Relaxed point defects in Mg6Se5S (C2/m)

Each is one defect in a periodic cell, named by the atoms that it adds and removes. Nearby atoms may have rearranged, and its site needn't be the most stable one. Unless it was free, the lattice is the bulk crystal's, which may come from another functional.

Nb in place of one Mg atom (Mg23NbS4Se20, charge +3), relaxed in r2SCAN:
48
Lattice="-5.5423 5.7593 6.2666 -5.5423 -5.7593 6.2666 7.7581 5.7593 6.2693" pbc="T T T"
Se -1.063 1.826 3.2
Mg -0.062 3.971 4.638
Mg -3.386 -1.88 4.722
Nb 0.218 0 4.657
Mg -3.387 1.878 4.723
Se -2.127 -0.001 6.213
Se 1.062 1.84 6.193
Se -2.196 3.829 6.267
Se 4.429 3.829 6.289
Se -5.538 5.758 6.288
Mg -1.019 5.758 7.742
Mg -4.429 -3.809 7.752
Mg -4.428 3.806 7.753
Mg 5.479 5.757 7.831
Mg -1.144 -1.867 7.907
Mg -4.563 -0.001 7.891
Mg -1.144 1.864 7.908
Mg 2.314 3.979 7.943
Se -3.354 -1.936 9.401
S -6.698 -0.002 9.383
S 0.01 -0.001 9.377
Se -3.355 1.932 9.401
Se 3.334 1.947 9.39
Se 0.01 3.836 9.357
S 3.366 5.759 9.449
Se 0.011 7.681 9.356
Se -6.604 3.929 9.467
S -3.419 5.757 9.466
Mg -2.137 -0.001 10.928
Mg -5.605 1.788 10.905
Mg 1.086 1.864 10.942
Mg -2.141 3.793 10.943
Mg 1.144 5.759 10.936
Mg -2.14 7.723 10.941
Mg 1.085 9.652 10.942
Mg -8.836 -0.001 10.958
Se -4.378 0 12.51
Se -7.741 1.927 12.534
Se -4.483 3.914 12.461
Se -1.183 5.758 12.485
Se 2.182 7.665 12.55
Se -1.112 1.928 12.554
Se 2.181 3.851 12.55
Mg -0.031 3.939 14.067
Mg -0.03 7.578 14.068
Mg -3.227 1.779 14.21
Mg -3.337 5.757 14.219
Se -2.208 3.812 15.66

Nb in place of one Mg atom (Mg23NbS4Se20, charge +1, atomic moments summing to 1.7 μB), relaxed in r2SCAN:
48
Lattice="-5.5423 5.7593 6.2666 -5.5423 -5.7593 6.2666 7.7581 5.7593 6.2693" pbc="T T T"
Se -1.097 1.895 3.144
Mg -3.366 -1.88 4.694
Nb 0.047 -0.001 4.678
Mg -3.366 1.877 4.695
Mg -0.029 3.926 4.67
Se 1.1 1.891 6.243
Se -5.547 -1.924 6.275
Se -2.187 -0.001 6.251
Se -5.547 1.921 6.275
Se -2.201 3.834 6.259
Se 4.43 3.826 6.27
Se 7.756 5.758 6.27
Mg -4.39 -3.887 7.832
Mg -4.39 3.884 7.831
Mg -1.131 5.758 7.835
Mg 5.471 5.758 7.822
Mg -1.088 -1.877 7.871
Mg -4.528 -0.001 7.876
Mg -1.088 1.874 7.872
Mg 2.276 3.922 7.89
Se -3.333 -1.922 9.396
S -6.665 -0.002 9.393
S 0.007 -0.001 9.392
Se -3.333 1.919 9.396
Se 3.331 1.928 9.392
Se 0.016 3.836 9.387
Se -6.639 3.863 9.411
S -3.338 5.758 9.402
S 3.347 5.758 9.413
Se 0.016 7.681 9.386
Mg -2.148 -0.001 10.932
Mg -5.572 1.831 10.937
Mg 1.083 1.868 10.945
Mg -2.229 3.882 10.923
Mg 1.164 5.758 10.947
Mg -2.23 7.634 10.923
Mg 1.081 9.649 10.945
Mg -8.819 -0.001 10.951
Se -4.415 -0.001 12.531
Se -7.745 1.923 12.526
Se -1.111 1.93 12.534
Se -4.443 3.865 12.51
Se -1.129 5.758 12.517
Mg 0.005 3.91 14.088
Mg 0.005 7.607 14.088
Mg -3.265 1.835 14.156
Mg -3.364 5.758 14.157
Se -2.211 3.829 15.661

Nb in place of one Mg atom (Mg23NbS4Se20, charge -1, atomic moments summing to 2.1 μB), loosely relaxed in r2SCAN:
48
Lattice="-5.5423 5.7593 6.2666 -5.5423 -5.7593 6.2666 7.7581 5.7593 6.2693" pbc="T T T"
Se 0.002 0.001 0.007
Se -1.137 1.938 3.126
Nb 0.061 -0.003 4.634
Mg -3.363 -1.88 4.684
Mg -3.361 1.875 4.684
Mg -0.029 3.879 4.68
Se -2.186 -0.004 6.237
Se -5.546 1.925 6.271
Se 1.122 1.925 6.259
Se -2.208 3.836 6.275
Se 4.444 3.836 6.26
Mg -1.075 -1.872 7.841
Mg -1.074 1.866 7.836
Mg -4.405 -3.9 7.877
Mg -4.507 0 7.859
Mg -4.406 3.904 7.884
Mg 2.262 3.895 7.859
Mg -1.148 5.757 7.855
Mg 5.483 5.758 7.864
Se -3.335 -1.918 9.384
S -6.652 -0.001 9.401
S -0.002 -0.002 9.394
Se -3.331 1.918 9.387
Se 3.319 1.914 9.4
Se -6.685 3.819 9.394
Se 0.018 3.829 9.391
S -3.289 5.76 9.408
S 3.315 5.761 9.395
Se 0.021 7.688 9.393
Mg -8.804 -0.001 10.948
Mg -2.16 -0.002 10.934
Mg -5.571 1.876 10.946
Mg 1.085 1.865 10.942
Mg -2.242 3.886 10.937
Mg 1.171 5.759 10.941
Mg -2.241 7.631 10.937
Mg 1.087 9.651 10.944
Se -4.435 -0.002 12.526
Se -7.747 1.917 12.544
Se -1.099 1.919 12.524
Se -4.423 3.831 12.528
Se 2.211 3.833 12.537
Se -1.092 5.756 12.528
Mg -3.28 1.862 14.126
Mg 0.016 3.896 14.113
Mg -3.385 5.758 14.115
Mg 0.016 7.62 14.112
Se -2.223 3.844 15.67

Nb in place of one Mg atom (Mg23NbS4Se20, atomic moments summing to 2.4 μB), relaxed in r2SCAN:
48
Lattice="-5.5423 5.7593 6.2666 -5.5423 -5.7593 6.2666 7.7581 5.7593 6.2693" pbc="T T T"
Se -1.125 1.935 3.115
Mg -3.351 -1.876 4.679
Nb 0.057 -0.001 4.661
Mg -3.351 1.873 4.68
Mg -0.027 3.881 4.678
Se -5.54 -1.923 6.264
Se -2.201 -0.001 6.255
Se -5.54 1.921 6.265
Se 1.124 1.933 6.279
Se -2.209 3.835 6.268
Se 4.436 3.835 6.259
Se -5.533 5.758 6.265
Mg -1.142 5.758 7.845
Mg -4.405 -3.895 7.858
Mg -1.074 -1.873 7.85
Mg -4.514 -0.001 7.866
Mg -1.074 1.871 7.85
Mg -4.405 3.892 7.858
Mg 2.261 3.898 7.866
Mg 5.49 5.758 7.851
Se -3.329 -1.922 9.391
S -6.654 -0.002 9.396
S -0.005 -0.001 9.398
Se -3.329 1.92 9.391
Se 3.326 1.918 9.403
Se -6.668 3.823 9.382
Se 0.008 3.835 9.398
S -3.309 5.758 9.389
S 3.326 5.758 9.4
Se 0.008 7.681 9.398
Mg -8.804 -0.001 10.947
Mg -2.159 -0.002 10.935
Mg -5.57 1.876 10.944
Mg 1.082 1.866 10.944
Mg -2.251 3.89 10.938
Mg 1.167 5.758 10.943
Mg -2.251 7.627 10.938
Mg 1.081 9.65 10.944
Se -4.427 -0.001 12.529
Se -7.752 1.922 12.534
Se -1.106 1.92 12.524
Se -4.419 3.823 12.546
Se -1.108 5.758 12.526
Mg -3.281 1.859 14.133
Mg 0.018 3.896 14.106
Mg -3.386 5.758 14.123
Mg 0.018 7.62 14.106
Se -2.217 3.84 15.671

Nb in place of one Mg atom (Mg23NbS4Se20, charge +2, atomic moments summing to 0.9 μB), relaxed in r2SCAN:
48
Lattice="-5.5423 5.7593 6.2666 -5.5423 -5.7593 6.2666 7.7581 5.7593 6.2693" pbc="T T T"
Se -1.085 1.859 3.162
Mg -3.384 -1.893 4.705
Nb 0.073 0 4.678
Mg -3.385 1.891 4.705
Mg -0.034 3.945 4.662
Se -2.152 -0.001 6.223
Se 1.09 1.857 6.222
Se -5.553 -1.919 6.286
Se -5.554 1.916 6.285
Se -2.192 3.831 6.262
Se 4.426 3.823 6.273
Se -5.54 5.758 6.275
Mg -4.39 -3.861 7.803
Mg -4.39 3.857 7.802
Mg -1.082 5.758 7.797
Mg 5.465 5.758 7.806
Mg -1.1 -1.882 7.891
Mg -4.563 -0.001 7.898
Mg -1.1 1.88 7.892
Mg 2.297 3.948 7.916
Se -3.342 -1.92 9.394
S -6.683 -0.002 9.394
S 0.006 -0.001 9.383
Se -3.343 1.917 9.394
Se 3.335 1.935 9.391
Se 0.016 3.839 9.374
Se -6.627 3.898 9.429
S -3.392 5.757 9.439
S 3.36 5.759 9.434
Se 0.016 7.678 9.373
Mg -2.144 -0.002 10.929
Mg -5.578 1.813 10.929
Mg 1.084 1.868 10.946
Mg -2.2 3.85 10.92
Mg 1.159 5.758 10.948
Mg -2.2 7.665 10.919
Mg 1.082 9.649 10.947
Mg -8.825 -0.001 10.956
Se -4.397 -0.001 12.526
Se -7.736 1.925 12.529
Se -1.115 1.933 12.537
Se -4.452 3.898 12.488
Se -1.147 5.758 12.498
Mg -0.015 3.926 14.071
Mg -0.015 7.59 14.072
Mg -3.245 1.81 14.181
Mg -3.351 5.757 14.184
Se -2.208 3.823 15.66

Nb in place of one Mg atom (Mg23NbS4Se20, charge +3), relaxed in HSE06:
48
Lattice="-5.5423 5.7593 6.2666 -5.5423 -5.7593 6.2666 7.7581 5.7593 6.2693" pbc="T T T"
Se 0.001 -0.001 0.026
Se -1.062 1.808 3.214
Mg -0.068 3.971 4.635
Mg -3.383 -1.879 4.727
Nb 0.266 0 4.652
Mg -3.384 1.876 4.728
Se -2.101 -0.002 6.194
Se 1.056 1.843 6.193
Se -2.199 3.83 6.272
Se 4.427 3.823 6.294
Mg -1.003 5.758 7.727
Mg -4.433 -3.807 7.757
Mg -4.433 3.805 7.757
Mg 5.475 5.757 7.834
Mg -1.149 -1.863 7.907
Mg -4.565 -0.001 7.899
Mg -1.149 1.86 7.908
Mg 2.316 3.991 7.95
Se 0.004 3.834 9.349
Se 0.005 7.683 9.348
Se -3.358 -1.937 9.406
S -6.704 -0.002 9.385
S 0.014 -0.001 9.374
Se -3.358 1.934 9.405
Se 3.335 1.955 9.387
Se -6.602 3.947 9.481
S -3.41 5.758 9.456
S 3.368 5.759 9.46
Mg -2.129 -0.001 10.925
Mg -5.611 1.787 10.903
Mg 1.083 1.865 10.941
Mg -2.147 3.79 10.941
Mg 1.137 5.758 10.932
Mg -2.145 7.725 10.941
Mg 1.082 9.651 10.941
Mg -8.84 -0.001 10.959
Se -4.369 0 12.498
Se -7.744 1.925 12.539
Se -4.49 3.911 12.46
Se -1.199 5.758 12.473
Se -1.114 1.933 12.559
Se 2.182 3.854 12.552
Se 2.181 7.662 12.552
Mg -0.034 3.948 14.064
Mg -0.033 7.569 14.065
Mg -3.225 1.767 14.216
Mg -3.339 5.757 14.216
Se -2.208 3.804 15.658

Nb in place of one Mg atom (Mg23NbS4Se20, charge +2, atomic moments summing to 0.8 μB), relaxed in HSE06:
48
Lattice="-5.5423 5.7593 6.2666 -5.5423 -5.7593 6.2666 7.7581 5.7593 6.2693" pbc="T T T"
Se -0.002 -0.001 0.01
Se -1.085 1.853 3.167
Mg -3.384 -1.893 4.706
Nb 0.081 0 4.673
Mg -3.384 1.891 4.706
Mg -0.034 3.946 4.661
Se -2.139 -0.001 6.21
Se 1.088 1.852 6.216
Se -5.55 -1.921 6.291
Se -5.551 1.919 6.29
Se -2.193 3.83 6.263
Se 4.424 3.816 6.277
Mg -4.39 -3.865 7.809
Mg -4.389 3.862 7.807
Mg -1.079 5.758 7.792
Mg 5.462 5.758 7.806
Mg -1.099 -1.879 7.891
Mg -4.568 -0.001 7.904
Mg -1.099 1.876 7.893
Mg 2.299 3.959 7.92
Se -3.341 -1.918 9.394
S -6.687 -0.002 9.398
S 0.009 -0.001 9.383
Se -3.342 1.915 9.394
Se 3.336 1.94 9.386
Se 0.014 3.838 9.371
Se -6.627 3.905 9.435
S -3.401 5.757 9.448
S 3.364 5.759 9.441
Se 0.014 7.679 9.37
Mg -2.138 -0.002 10.928
Mg -5.578 1.811 10.928
Mg 1.082 1.867 10.945
Mg -2.204 3.852 10.917
Mg 1.16 5.758 10.95
Mg -2.204 7.664 10.916
Mg 1.08 9.649 10.946
Mg -8.828 -0.001 10.957
Se -4.393 -0.001 12.521
Se -7.737 1.926 12.53
Se -1.117 1.939 12.54
Se -4.455 3.903 12.483
Se -1.154 5.758 12.49
Mg -0.016 3.934 14.068
Mg -0.015 7.583 14.069
Mg -3.243 1.8 14.186
Mg -3.352 5.757 14.182
Se -2.207 3.818 15.656
